Relaxed surfaces of N3Ti2V2Rh2 (P-3m1)

Miller indices refer to the conventional cell with roughly a = 2.9 Å, c = 13.4 Å. A slab's termination, or an adsorbate's site, needn't be the most stable one. Unless it was free, the lattice is the bulk crystal's, which may come from another functional.

A (0001) slab (6 N, 4 Rh, 4 Ti and 4 V atoms), relaxed in r2SCAN:
18
Lattice="2.8955 0 0 0 5.0069 0 0 0 25.8914" pbc="T T F"
Rh 1.448 0.868 7.395
Rh 0 3.371 7.395
V 0 0.1 9.331
V 1.448 2.603 9.331
N 0 1.765 10.456
N 1.448 4.269 10.456
Ti 1.448 0.918 11.66
Ti 0 3.421 11.66
N 0 0.09 12.946
N 1.448 2.594 12.946
Ti 0 1.766 14.231
Ti 1.448 4.269 14.231
N 1.448 0.919 15.436
N 0 3.422 15.436
V 0 0.081 16.56
V 1.448 2.584 16.56
Rh 0 1.816 18.497
Rh 1.448 4.319 18.497

A (0001) slab with H2O added as an adsorbate (2 H, 24 N, 1 O, 16 Rh, 16 Ti and 16 V atoms), relaxed in r2SCAN with the first 40 atoms held:
75
Lattice="5.7909 5.0069 0 -5.7909 5.0069 0 0 0 25.8914" pbc="T T F"
Rh -2.895 3.371 6.145
Rh 0 3.371 6.145
Rh 2.895 3.371 6.145
Rh -4.343 5.875 6.145
Rh -1.448 5.875 6.145
Rh 1.448 5.875 6.145
Rh 4.343 5.875 6.145
Rh 0 8.378 6.145
V 0 0.1 8.081
V -1.448 2.603 8.081
V 1.448 2.603 8.081
V -2.895 5.107 8.081
V 0 5.107 8.081
V 2.895 5.107 8.081
V -1.448 7.61 8.081
V 1.448 7.61 8.081
N 0 1.765 9.206
N -4.343 4.269 9.206
N -1.448 4.269 9.206
N 1.448 4.269 9.206
N 4.343 4.269 9.206
N -2.895 6.772 9.206
N 0 6.772 9.206
N 2.895 6.772 9.206
Ti -2.895 3.421 10.41
Ti 0 3.421 10.41
Ti 2.895 3.421 10.41
Ti -4.343 5.925 10.41
Ti -1.448 5.925 10.41
Ti 1.448 5.925 10.41
Ti 4.343 5.925 10.41
Ti 0 8.428 10.41
N 0 0.09 11.696
N -1.448 2.594 11.696
N 1.448 2.594 11.696
N -2.895 5.097 11.696
N 0 5.097 11.696
N 2.895 5.097 11.696
N -1.448 7.601 11.696
N 1.448 7.601 11.696
Ti 0 1.766 12.98
Ti -4.345 4.269 12.981
Ti -1.449 4.269 12.981
Ti 1.449 4.268 12.98
Ti 4.346 4.269 12.982
Ti -2.896 6.774 12.981
Ti 0 6.773 12.981
Ti 2.896 6.774 12.983
N -2.895 3.423 14.185
N -0.001 3.423 14.186
N 2.896 3.424 14.184
N -4.343 5.925 14.187
N -1.448 5.925 14.187
N 1.448 5.927 14.188
N 4.341 5.926 14.188
N -0.001 8.428 14.189
V -0.002 0.093 15.31
V -1.437 2.58 15.318
V 1.437 2.579 15.313
V -2.895 5.083 15.306
V 0.003 5.087 15.309
V 2.891 5.081 15.307
V -1.454 7.592 15.305
V 1.449 7.601 15.305
Rh -4.335 4.295 17.241
Rh -1.459 4.332 17.243
Rh 1.459 4.329 17.243
Rh 4.336 4.294 17.24
Rh -2.875 6.816 17.241
Rh 0.001 6.814 17.242
Rh 2.874 6.816 17.243
Rh 0.005 1.813 17.262
O -0.147 1.768 19.675
H -0.568 0.904 19.764
H -0.868 2.402 19.772

A (0001) slab with H2O added as an adsorbate (2 H, 24 N, 1 O, 16 Rh, 16 Ti and 16 V atoms), relaxed in r2SCAN with the first 40 atoms held:
75
Lattice="5.7909 5.0069 0 -5.7909 5.0069 0 0 0 25.8914" pbc="T T F"
Rh -2.895 3.371 6.145
Rh 0 3.371 6.145
Rh 2.895 3.371 6.145
Rh -4.343 5.875 6.145
Rh -1.448 5.875 6.145
Rh 1.448 5.875 6.145
Rh 4.343 5.875 6.145
Rh 0 8.378 6.145
V 0 0.1 8.081
V -1.448 2.603 8.081
V 1.448 2.603 8.081
V -2.895 5.107 8.081
V 0 5.107 8.081
V 2.895 5.107 8.081
V -1.448 7.61 8.081
V 1.448 7.61 8.081
N 0 1.765 9.206
N -4.343 4.269 9.206
N -1.448 4.269 9.206
N 1.448 4.269 9.206
N 4.343 4.269 9.206
N -2.895 6.772 9.206
N 0 6.772 9.206
N 2.895 6.772 9.206
Ti -2.895 3.421 10.41
Ti 0 3.421 10.41
Ti 2.895 3.421 10.41
Ti -4.343 5.925 10.41
Ti -1.448 5.925 10.41
Ti 1.448 5.925 10.41
Ti 4.343 5.925 10.41
Ti 0 8.428 10.41
N 0 0.09 11.696
N -1.448 2.594 11.696
N 1.448 2.594 11.696
N -2.895 5.097 11.696
N 0 5.097 11.696
N 2.895 5.097 11.696
N -1.448 7.601 11.696
N 1.448 7.601 11.696
Ti 0.001 1.766 12.98
Ti -4.343 4.271 12.982
Ti -1.449 4.268 12.982
Ti 1.448 4.27 12.979
Ti 4.344 4.268 12.982
Ti -2.896 6.772 12.98
Ti 0 6.773 12.982
Ti 2.895 6.773 12.982
N -2.895 3.422 14.188
N 0 3.423 14.185
N 2.896 3.423 14.185
N -4.343 5.924 14.188
N -1.447 5.926 14.185
N 1.448 5.926 14.186
N 4.342 5.926 14.185
N -0.001 8.429 14.188
V -0.007 0.084 15.309
V -1.44 2.578 15.315
V 1.448 2.587 15.303
V -2.888 5.091 15.309
V 0.003 5.089 15.309
V 2.892 5.089 15.309
V -1.456 7.585 15.315
V 1.448 7.595 15.308
Rh 0.001 1.822 17.241
Rh -4.343 4.284 17.236
Rh -1.456 4.318 17.243
Rh 1.448 4.315 17.238
Rh 4.351 4.318 17.243
Rh -2.896 6.829 17.241
Rh 0.006 6.814 17.244
Rh 2.89 6.814 17.244
H 0.689 0.6 19.764
H -3.584 5.607 19.764
O -4.343 6.179 19.939

A (0001) slab with NH3 added as an adsorbate (3 H, 25 N, 16 Rh, 16 Ti and 16 V atoms), relaxed in r2SCAN with the first 40 atoms held:
76
Lattice="5.7909 5.0069 0 -5.7909 5.0069 0 0 0 25.8914" pbc="T T F"
Rh -2.895 3.371 6.145
Rh 0 3.371 6.145
Rh 2.895 3.371 6.145
Rh -4.343 5.875 6.145
Rh -1.448 5.875 6.145
Rh 1.448 5.875 6.145
Rh 4.343 5.875 6.145
Rh 0 8.378 6.145
V 0 0.1 8.081
V -1.448 2.603 8.081
V 1.448 2.603 8.081
V -2.895 5.107 8.081
V 0 5.107 8.081
V 2.895 5.107 8.081
V -1.448 7.61 8.081
V 1.448 7.61 8.081
N 0 1.765 9.206
N -4.343 4.269 9.206
N -1.448 4.269 9.206
N 1.448 4.269 9.206
N 4.343 4.269 9.206
N -2.895 6.772 9.206
N 0 6.772 9.206
N 2.895 6.772 9.206
Ti -2.895 3.421 10.41
Ti 0 3.421 10.41
Ti 2.895 3.421 10.41
Ti -4.343 5.925 10.41
Ti -1.448 5.925 10.41
Ti 1.448 5.925 10.41
Ti 4.343 5.925 10.41
Ti 0 8.428 10.41
N 0 0.09 11.696
N -1.448 2.594 11.696
N 1.448 2.594 11.696
N -2.895 5.097 11.696
N 0 5.097 11.696
N 2.895 5.097 11.696
N -1.448 7.601 11.696
N 1.448 7.601 11.696
Ti 0.001 1.767 12.982
Ti -4.34 4.269 12.981
Ti -1.451 4.269 12.981
Ti 1.447 4.268 12.981
Ti 4.344 4.268 12.981
Ti -2.895 6.774 12.981
Ti 0 6.774 12.982
Ti 2.896 6.773 12.982
N -2.896 3.421 14.189
N -0.001 3.424 14.182
N 2.895 3.423 14.189
N -4.345 5.927 14.189
N -1.446 5.927 14.189
N 1.447 5.926 14.189
N 4.344 5.926 14.189
N 0.001 8.431 14.182
V -0.003 0.071 15.307
V -1.442 2.595 15.301
V 1.458 2.58 15.317
V -2.896 5.105 15.308
V 0.003 5.078 15.307
V 2.895 5.088 15.31
V -1.458 7.587 15.316
V 1.441 7.602 15.302
Rh -0.029 1.807 17.242
Rh -4.354 4.284 17.24
Rh -1.437 4.283 17.239
Rh 1.432 4.331 17.245
Rh 4.359 4.332 17.245
Rh 0.029 6.814 17.242
Rh 2.896 6.808 17.242
Rh -2.895 6.812 17.277
N -2.887 6.784 19.541
H 2.931 2.72 19.91
H -3.723 6.325 19.884
H -2.078 6.278 19.881
